Relaxed structures: I4/mmm NbGa3(101) on P63/mmc PdTe(0001)

5 cells of NbGa3(101) on 6 of PdTe(0001), with [1-3-1] along [1-100]; the film is strained by +3.5% and −2.5% in the plane and −0.3% along its normal. The learned potential PET-MAD placed the film on the substrate, for up to three pairs of terminations. DFT then relaxed up to 6 Å on each side of the interface, with the rest of the substrate held and the rest of the film rigid, and the same atoms of each slab alone.

The interface (60 Ga, 20 Nb, 30 Pd and 30 Te atoms), relaxed in r2SCAN+rVV10:
140
Lattice="0 7.2228 0 -12.5102 0 0 0 0 40.32" pbc="T T F"
Te -10.428 1.195 6.84
Te -6.258 1.195 6.84
Te -2.088 1.195 6.84
Te -8.343 4.807 6.84
Te -4.173 4.807 6.84
Te -0.003 4.807 6.84
Pd -10.426 3.601 8.106
Pd -6.256 3.601 8.106
Pd -2.085 3.601 8.106
Pd -8.341 7.212 8.106
Pd -4.17 7.212 8.106
Pd 0 7.212 8.106
Te -8.34 2.401 9.523
Te -4.17 2.401 9.523
Te 0.001 2.401 9.523
Te -10.425 6.013 9.523
Te -6.255 6.013 9.523
Te -2.084 6.013 9.523
Pd -10.431 3.606 10.982
Pd -6.261 3.606 10.982
Pd -2.091 3.606 10.982
Pd -8.346 7.217 10.982
Pd -4.176 7.217 10.982
Pd -0.006 7.217 10.982
Te -10.425 1.204 12.406
Te -6.255 1.204 12.406
Te -2.085 1.204 12.406
Te -8.34 4.815 12.406
Te -4.17 4.815 12.406
Te 0 4.815 12.406
Pd -8.34 0 13.833
Pd -4.17 0 13.833
Pd 0 0 13.833
Pd -10.425 3.611 13.833
Pd -6.255 3.611 13.833
Pd -2.085 3.611 13.833
Te -0.014 2.415 15.13
Te -8.301 2.378 15.228
Te -10.346 5.973 15.189
Te -2.183 6.044 15.217
Te -4.271 2.426 15.328
Te -6.262 5.961 15.41
Pd -0.031 0.003 16.513
Pd -2.251 3.669 16.635
Pd -10.407 3.551 16.685
Pd -4.21 0.023 16.791
Pd -6.3 3.536 16.886
Pd -8.29 7.031 16.85
Te -0.025 4.767 17.81
Te -10.377 1.087 17.94
Te -2.062 1.296 18
Te -6.317 1.216 18.454
Te -8.535 4.42 18.505
Te -4.127 5.05 18.469
Pd -12.382 7.044 19.189
Pd -1.91 3.673 19.432
Pd -4.026 0.458 19.723
Pd -6.102 3.759 19.787
Pd -8.855 6.707 19.787
Pd -11.661 2.304 20.077
Ga -11.736 4.716 20.503
Ga -9.207 1.739 20.567
Ga -6.595 5.967 20.629
Ga -3.994 2.772 20.678
Ga -1.747 7.029 20.764
Nb -6.476 1.224 21.404
Nb -8.984 4.156 21.423
Nb -3.885 5.391 21.471
Nb -1.412 2.539 21.708
Nb -11.495 7.009 21.713
Ga -3.614 0.859 22.335
Ga -6.135 3.81 22.332
Ga -8.676 6.777 22.332
Ga -1.086 5.16 22.358
Ga -11.132 2.401 22.495
Ga -8.268 2.215 23.179
Ga -10.768 5.047 23.248
Ga -5.738 6.524 23.163
Ga -0.84 0.624 23.314
Ga -3.287 3.565 23.253
Ga -5.441 1.942 24.049
Ga -7.926 4.88 24.028
Ga -10.396 0.522 24.139
Ga -2.935 6.234 24.085
Ga -0.417 3.39 24.155
Nb -7.571 0.281 24.936
Nb -5.098 4.602 24.94
Nb -2.584 1.709 24.994
Nb -10.053 3.174 24.981
Nb -0.049 6.037 25.014
Ga -4.738 0.03 25.801
Ga -12.23 1.478 25.848
Ga -7.235 2.932 25.8
Ga -2.234 4.364 25.838
Ga -9.717 5.812 25.832
Ga -9.403 1.252 26.694
Ga -4.399 2.697 26.694
Ga -11.906 4.141 26.694
Ga -6.902 5.586 26.694
Ga -1.897 7.03 26.694
Ga -6.585 1.032 27.555
Ga -1.581 2.477 27.555
Ga -9.087 3.921 27.555
Ga -4.083 5.366 27.555
Ga -11.589 6.811 27.555
Nb -3.747 0.793 28.424
Nb -11.253 2.237 28.424
Nb -6.249 3.682 28.424
Nb -1.245 5.126 28.424
Nb -8.751 6.571 28.424
Ga -0.9 0.556 29.287
Ga -8.406 2 29.287
Ga -3.402 3.445 29.287
Ga -10.909 4.889 29.287
Ga -5.904 6.334 29.287
Ga -10.59 0.323 30.181
Ga -5.586 1.768 30.181
Ga -0.582 3.212 30.181
Ga -8.088 4.657 30.181
Ga -3.084 6.101 30.181
Ga -7.779 0.084 30.959
Ga -2.775 1.529 30.959
Ga -10.281 2.973 30.959
Ga -5.277 4.418 30.959
Ga -0.273 5.862 30.959
Nb -12.43 1.298 31.889
Nb -7.426 2.742 31.889
Nb -2.421 4.187 31.889
Nb -9.928 5.631 31.889
Nb -4.924 7.076 31.889
Ga -9.65 0.943 32.862
Ga -4.646 2.388 32.862
Ga -12.152 3.833 32.862
Ga -7.148 5.277 32.862
Ga -2.144 6.722 32.862
Ga -7.114 0.547 33.484
Ga -2.11 1.991 33.484
Ga -9.616 3.436 33.484
Ga -4.612 4.88 33.484
Ga -12.118 6.325 33.484

The strained slab of I4/mmm NbGa3(101) alone (60 Ga and 20 Nb atoms), relaxed in r2SCAN+rVV10:
80
Lattice="0 7.2228 0 -12.5102 0 0 0 0 25.92" pbc="T T F"
Ga -1.709 0.033 6.598
Ga -9.214 1.477 6.599
Ga -4.209 2.921 6.596
Ga -11.716 4.367 6.598
Ga -6.715 5.808 6.6
Nb -6.515 1.144 7.509
Nb -1.511 2.59 7.51
Nb -9.016 4.035 7.509
Nb -4.013 5.479 7.509
Nb -11.519 6.924 7.51
Ga -3.729 0.875 8.039
Ga -11.235 2.321 8.038
Ga -6.229 3.763 8.038
Ga -1.227 5.209 8.038
Ga -8.734 6.654 8.04
Ga -0.869 0.642 9.122
Ga -8.375 2.087 9.123
Ga -3.372 3.531 9.122
Ga -10.877 4.976 9.122
Ga -5.872 6.421 9.123
Ga -0.456 3.411 9.95
Ga -7.962 4.855 9.95
Ga -2.958 6.299 9.95
Ga -10.464 0.522 9.95
Ga -5.461 1.966 9.95
Nb -7.59 0.272 10.899
Nb -2.585 1.716 10.899
Nb -10.091 3.161 10.899
Nb -5.087 4.605 10.899
Nb -0.083 6.05 10.899
Ga -4.751 0.042 11.686
Ga -12.258 1.487 11.686
Ga -7.254 2.932 11.686
Ga -2.249 4.376 11.686
Ga -9.755 5.821 11.686
Ga -9.426 1.252 12.593
Ga -4.422 2.696 12.593
Ga -11.928 4.141 12.593
Ga -6.924 5.585 12.593
Ga -1.92 7.03 12.593
Ga -6.607 1.032 13.454
Ga -1.603 2.477 13.454
Ga -9.109 3.921 13.454
Ga -4.105 5.366 13.454
Ga -11.611 6.81 13.454
Nb -3.769 0.792 14.323
Nb -11.275 2.237 14.323
Nb -6.271 3.681 14.323
Nb -1.267 5.126 14.323
Nb -8.773 6.57 14.323
Ga -0.923 0.555 15.185
Ga -8.429 2 15.185
Ga -3.425 3.444 15.185
Ga -10.931 4.889 15.185
Ga -5.927 6.333 15.185
Ga -10.612 0.323 16.08
Ga -5.608 1.767 16.08
Ga -0.604 3.212 16.08
Ga -8.11 4.657 16.08
Ga -3.106 6.101 16.08
Ga -7.802 0.084 16.858
Ga -2.798 1.528 16.858
Ga -10.304 2.973 16.858
Ga -5.3 4.417 16.858
Ga -0.296 5.862 16.858
Nb -12.452 1.297 17.788
Nb -7.448 2.742 17.788
Nb -2.444 4.186 17.788
Nb -9.95 5.631 17.788
Nb -4.946 7.075 17.788
Ga -9.672 0.943 18.761
Ga -4.668 2.388 18.761
Ga -12.174 3.832 18.761
Ga -7.17 5.277 18.761
Ga -2.166 6.721 18.761
Ga -7.136 0.546 19.383
Ga -2.132 1.991 19.383
Ga -9.638 3.435 19.383
Ga -4.634 4.88 19.383
Ga -12.14 6.325 19.383

The interface (60 Ga, 20 Nb, 30 Pd and 30 Te atoms), relaxed in r2SCAN+rVV10:
140
Lattice="0 7.2228 0 -12.5102 0 0 0 0 40.32" pbc="T T F"
Te -10.428 1.195 6.732
Te -6.258 1.195 6.732
Te -2.088 1.195 6.732
Te -8.343 4.807 6.732
Te -4.173 4.807 6.732
Te -0.003 4.807 6.732
Pd -10.426 3.601 7.998
Pd -6.256 3.601 7.998
Pd -2.085 3.601 7.998
Pd -8.341 7.212 7.998
Pd -4.17 7.212 7.998
Pd 0 7.212 7.998
Te -8.34 2.401 9.416
Te -4.17 2.401 9.416
Te 0.001 2.401 9.416
Te -10.425 6.013 9.416
Te -6.255 6.013 9.416
Te -2.084 6.013 9.416
Pd -10.431 3.606 10.874
Pd -6.261 3.606 10.874
Pd -2.091 3.606 10.874
Pd -8.346 7.217 10.874
Pd -4.176 7.217 10.874
Pd -0.006 7.217 10.874
Te -10.425 1.204 12.299
Te -6.255 1.204 12.299
Te -2.085 1.204 12.299
Te -8.34 4.815 12.299
Te -4.17 4.815 12.299
Te 0 4.815 12.299
Pd -8.34 0 13.726
Pd -4.17 0 13.726
Pd 0 0 13.726
Pd -10.425 3.611 13.726
Pd -6.255 3.611 13.726
Pd -2.085 3.611 13.726
Te -4.212 2.38 15.131
Te -0.001 2.443 15.124
Te -10.427 6.003 15.109
Te -6.262 6.045 15.12
Te -2.086 5.968 15.125
Te -8.315 2.439 15.15
Pd -4.316 0.038 16.641
Pd -10.496 3.644 16.635
Pd -2.119 3.581 16.593
Pd -6.299 3.66 16.613
Pd -12.466 7.148 16.56
Pd -8.262 7.216 16.584
Te -2.082 1.055 17.762
Te -10.377 1.186 17.793
Te -4.202 4.8 17.907
Te -8.433 4.884 17.946
Te -6.286 1.278 18.109
Te -0.035 4.699 18.091
Pd -1.834 3.144 19.495
Pd -12 7.109 19.456
Pd -6.543 3.981 19.631
Pd -11.148 2.927 19.731
Pd -8.785 7.034 19.687
Pd -4.143 1.19 19.773
Ga -1.473 0.859 20.512
Ga -8.609 2.502 20.494
Ga -3.981 3.902 20.468
Ga -6.164 6.889 20.524
Ga -10.716 5.356 20.553
Ga -10.742 0.945 21.428
Ga -8.157 5.171 21.43
Ga -5.844 2.278 21.5
Ga -0.58 3.856 21.467
Ga -3.408 6.634 21.52
Nb -7.937 0.661 22.44
Nb -2.952 2.116 22.382
Nb -5.46 4.985 22.405
Nb -0.388 6.45 22.41
Nb -10.395 3.545 22.478
Ga -0.098 1.87 23.148
Ga -2.542 4.746 23.118
Ga -7.616 3.297 23.25
Ga -10.093 6.208 23.209
Ga -5.099 0.424 23.267
Ga -2.254 0.202 24.072
Ga -9.773 1.61 24.114
Ga -4.747 3.088 24.082
Ga -12.252 4.539 24.112
Ga -7.272 5.963 24.096
Ga -11.93 0.004 24.942
Ga -1.901 2.887 24.948
Ga -6.91 1.433 24.98
Ga -9.414 4.332 24.97
Ga -4.38 5.756 24.962
Nb -1.554 5.539 25.844
Nb -4.047 1.205 25.854
Nb -11.557 2.644 25.85
Nb -6.542 4.09 25.852
Nb -9.046 6.977 25.864
Ga -1.196 0.966 26.704
Ga -8.702 2.41 26.704
Ga -3.698 3.855 26.704
Ga -11.204 5.299 26.704
Ga -6.2 6.744 26.704
Ga -10.88 0.741 27.568
Ga -5.875 2.185 27.568
Ga -0.871 3.63 27.568
Ga -8.377 5.074 27.568
Ga -3.373 6.519 27.568
Ga -8.061 0.521 28.429
Ga -3.057 1.966 28.429
Ga -10.563 3.41 28.429
Ga -5.559 4.855 28.429
Ga -0.555 6.299 28.429
Nb -5.21 0.279 29.253
Nb -0.206 1.724 29.253
Nb -7.712 3.168 29.253
Nb -2.708 4.613 29.253
Nb -10.214 6.057 29.253
Ga -2.334 0.035 30.186
Ga -9.84 1.48 30.186
Ga -4.836 2.924 30.186
Ga -12.342 4.369 30.186
Ga -7.338 5.814 30.186
Ga -6.961 1.322 31.007
Ga -1.957 2.767 31.007
Ga -9.463 4.212 31.007
Ga -4.459 5.656 31.007
Ga -11.965 7.101 31.007
Ga -4.106 1.079 32.079
Ga -11.613 2.524 32.079
Ga -6.609 3.968 32.079
Ga -1.605 5.413 32.079
Ga -9.111 6.857 32.079
Nb -1.319 0.826 32.658
Nb -8.825 2.27 32.658
Nb -3.821 3.715 32.658
Nb -11.327 5.16 32.658
Nb -6.323 6.604 32.658
Ga -11.101 0.492 33.585
Ga -6.097 1.936 33.585
Ga -1.093 3.381 33.585
Ga -8.599 4.825 33.585
Ga -3.595 6.27 33.585

The strained slab of I4/mmm NbGa3(101) alone (60 Ga and 20 Nb atoms), relaxed in r2SCAN+rVV10:
80
Lattice="0 7.2228 0 -12.5102 0 0 0 0 25.92" pbc="T T F"
Ga -5.516 0.031 6.524
Ga -0.513 1.474 6.522
Ga -8.019 2.919 6.523
Ga -3.013 4.365 6.526
Ga -10.518 5.81 6.527
Ga -10.557 1.022 7.207
Ga -5.554 2.465 7.208
Ga -0.548 3.909 7.207
Ga -8.052 5.355 7.206
Ga -3.049 6.8 7.206
Nb -7.932 0.677 8.164
Nb -2.928 2.122 8.164
Nb -10.434 3.567 8.164
Nb -5.43 5.011 8.164
Nb -0.426 6.455 8.164
Ga -5.073 0.439 9.06
Ga -0.07 1.883 9.059
Ga -7.575 3.328 9.059
Ga -2.571 4.773 9.061
Ga -10.077 6.217 9.061
Ga -2.226 0.228 9.884
Ga -9.732 1.672 9.884
Ga -4.728 3.117 9.885
Ga -12.234 4.561 9.884
Ga -7.23 6.006 9.884
Ga -6.905 1.433 10.733
Ga -1.901 2.878 10.733
Ga -9.407 4.322 10.733
Ga -4.403 5.767 10.733
Ga -11.91 7.212 10.733
Nb -4.064 1.195 11.61
Nb -11.571 2.639 11.61
Nb -6.567 4.084 11.61
Nb -1.562 5.529 11.61
Nb -9.068 6.973 11.61
Ga -1.208 0.958 12.482
Ga -8.714 2.402 12.482
Ga -3.71 3.847 12.482
Ga -11.216 5.292 12.482
Ga -6.212 6.736 12.482
Ga -10.891 0.733 13.346
Ga -5.887 2.178 13.346
Ga -0.883 3.622 13.346
Ga -8.389 5.067 13.346
Ga -3.385 6.511 13.346
Ga -8.072 0.513 14.207
Ga -3.068 1.958 14.207
Ga -10.575 3.402 14.207
Ga -5.571 4.847 14.207
Ga -0.566 6.291 14.207
Nb -5.221 0.271 15.03
Nb -0.217 1.716 15.03
Nb -7.723 3.16 15.03
Nb -2.719 4.605 15.03
Nb -10.226 6.05 15.03
Ga -2.346 0.027 15.964
Ga -9.852 1.472 15.964
Ga -4.848 2.916 15.964
Ga -12.354 4.361 15.964
Ga -7.35 5.806 15.964
Ga -6.973 1.314 16.784
Ga -1.969 2.759 16.784
Ga -9.475 4.204 16.784
Ga -4.471 5.648 16.784
Ga -11.977 7.093 16.784
Ga -4.118 1.071 17.856
Ga -11.624 2.516 17.856
Ga -6.62 3.96 17.856
Ga -1.616 5.405 17.856
Ga -9.122 6.849 17.856
Nb -1.33 0.818 18.435
Nb -8.836 2.263 18.435
Nb -3.832 3.707 18.435
Nb -11.339 5.152 18.435
Nb -6.334 6.596 18.435
Ga -11.113 0.484 19.363
Ga -6.109 1.928 19.363
Ga -1.105 3.373 19.363
Ga -8.611 4.818 19.363
Ga -3.607 6.262 19.363

The interface (60 Ga, 20 Nb, 30 Pd and 30 Te atoms), relaxed in r2SCAN+rVV10:
140
Lattice="0 7.2228 0 -12.5102 0 0 0 0 40.32" pbc="T T F"
Pd -10.436 3.591 6.542
Pd -6.266 3.591 6.542
Pd -2.096 3.591 6.542
Pd -8.351 7.202 6.542
Pd -4.181 7.202 6.542
Pd -0.011 7.202 6.542
Te -10.436 1.186 7.546
Te -6.266 1.186 7.546
Te -2.095 1.186 7.546
Te -8.351 4.798 7.546
Te -4.181 4.798 7.546
Te -0.01 4.798 7.546
Pd -10.425 3.608 9.248
Pd -6.255 3.608 9.248
Pd -2.085 3.608 9.248
Pd -8.34 7.219 9.248
Pd -4.17 7.219 9.248
Pd 0 7.219 9.248
Te -12.508 2.407 10.614
Te -8.339 2.407 10.614
Te -4.168 2.407 10.614
Te -10.424 6.019 10.614
Te -6.253 6.019 10.614
Te -2.083 6.019 10.614
Pd -8.34 0 12.042
Pd -4.17 0 12.042
Pd 0 0 12.042
Pd -10.425 3.611 12.042
Pd -6.255 3.611 12.042
Pd -2.085 3.611 12.042
Te -10.425 1.204 13.469
Te -6.255 1.204 13.469
Te -2.085 1.204 13.469
Te -8.34 4.815 13.469
Te -4.17 4.815 13.469
Te 0 4.815 13.469
Pd -8.314 0.014 14.831
Pd -4.153 0.007 14.909
Pd -0.023 0.007 14.9
Pd -10.423 3.642 14.868
Pd -6.208 3.608 14.888
Pd -2.127 3.613 14.92
Te -6.199 6.037 16.237
Te -12.501 2.446 16.305
Te -8.32 2.506 16.304
Te -10.434 6.098 16.28
Te -2.083 6.008 16.354
Te -4.196 2.357 16.456
Pd -8.357 0.127 17.577
Pd -10.391 3.746 17.707
Pd -12.43 0.032 17.799
Pd -6.293 3.715 17.751
Pd -2.044 3.577 17.859
Pd -4.216 7.163 17.902
Te -8.32 5.076 19.049
Te -1.955 1.129 19.151
Te -10.287 1.473 19.174
Te -4.145 4.62 19.227
Te -12.397 4.88 19.152
Te -6.418 0.865 19.328
Ga -4.45 1.248 21.022
Ga -9.768 6.666 21.046
Ga -12.223 2.474 21.083
Ga -7.155 3.808 21.093
Ga -2.161 5.495 21.086
Nb -6.965 6.562 21.819
Nb -1.899 0.841 21.924
Nb -9.447 2.195 21.885
Nb -4.424 3.77 21.923
Nb -11.951 5.106 21.914
Ga -11.607 0.508 22.639
Ga -1.619 3.47 22.623
Ga -4.138 6.4 22.58
Ga -6.545 1.929 22.656
Ga -9.077 4.804 22.666
Ga -8.755 0.3 23.526
Ga -3.712 1.838 23.608
Ga -11.234 3.205 23.57
Ga -6.255 4.706 23.569
Ga -1.222 6.139 23.603
Ga -5.882 0.133 24.424
Ga -0.869 1.605 24.427
Ga -8.364 3.001 24.421
Ga -3.393 4.521 24.409
Ga -10.877 5.905 24.425
Nb -10.534 1.336 25.316
Nb -5.548 2.798 25.316
Nb -0.535 4.233 25.314
Nb -8.045 5.679 25.323
Nb -3.049 7.135 25.313
Ga -7.701 1.102 26.145
Ga -10.197 3.989 26.146
Ga -0.188 6.887 26.149
Ga -2.694 2.567 26.152
Ga -5.198 5.446 26.152
Ga -4.871 0.882 27.027
Ga -12.377 2.327 27.027
Ga -7.373 3.771 27.027
Ga -2.369 5.216 27.027
Ga -9.875 6.66 27.027
Ga -2.052 0.662 27.888
Ga -9.558 2.107 27.888
Ga -4.554 3.551 27.888
Ga -12.06 4.996 27.888
Ga -7.056 6.44 27.888
Nb -11.724 0.422 28.757
Nb -6.72 1.867 28.757
Nb -1.716 3.311 28.757
Nb -9.222 4.756 28.757
Nb -4.218 6.201 28.757
Ga -8.878 0.185 29.619
Ga -3.874 1.63 29.619
Ga -11.38 3.075 29.619
Ga -6.376 4.519 29.619
Ga -1.372 5.964 29.619
Ga -1.053 1.398 30.514
Ga -8.559 2.842 30.514
Ga -3.555 4.287 30.514
Ga -11.061 5.731 30.514
Ga -6.057 7.176 30.514
Ga -10.752 1.158 31.291
Ga -5.748 2.603 31.291
Ga -0.744 4.047 31.291
Ga -8.251 5.492 31.291
Ga -3.246 6.937 31.291
Nb -7.897 0.927 32.222
Nb -2.893 2.372 32.222
Nb -10.399 3.817 32.222
Nb -5.395 5.261 32.222
Nb -0.391 6.706 32.222
Ga -5.117 0.573 33.195
Ga -0.113 2.018 33.195
Ga -7.619 3.462 33.195
Ga -2.615 4.907 33.195
Ga -10.121 6.351 33.195
Ga -2.581 0.177 33.817
Ga -10.087 1.621 33.817
Ga -5.083 3.066 33.817
Ga -0.079 4.51 33.817
Ga -7.585 5.955 33.817
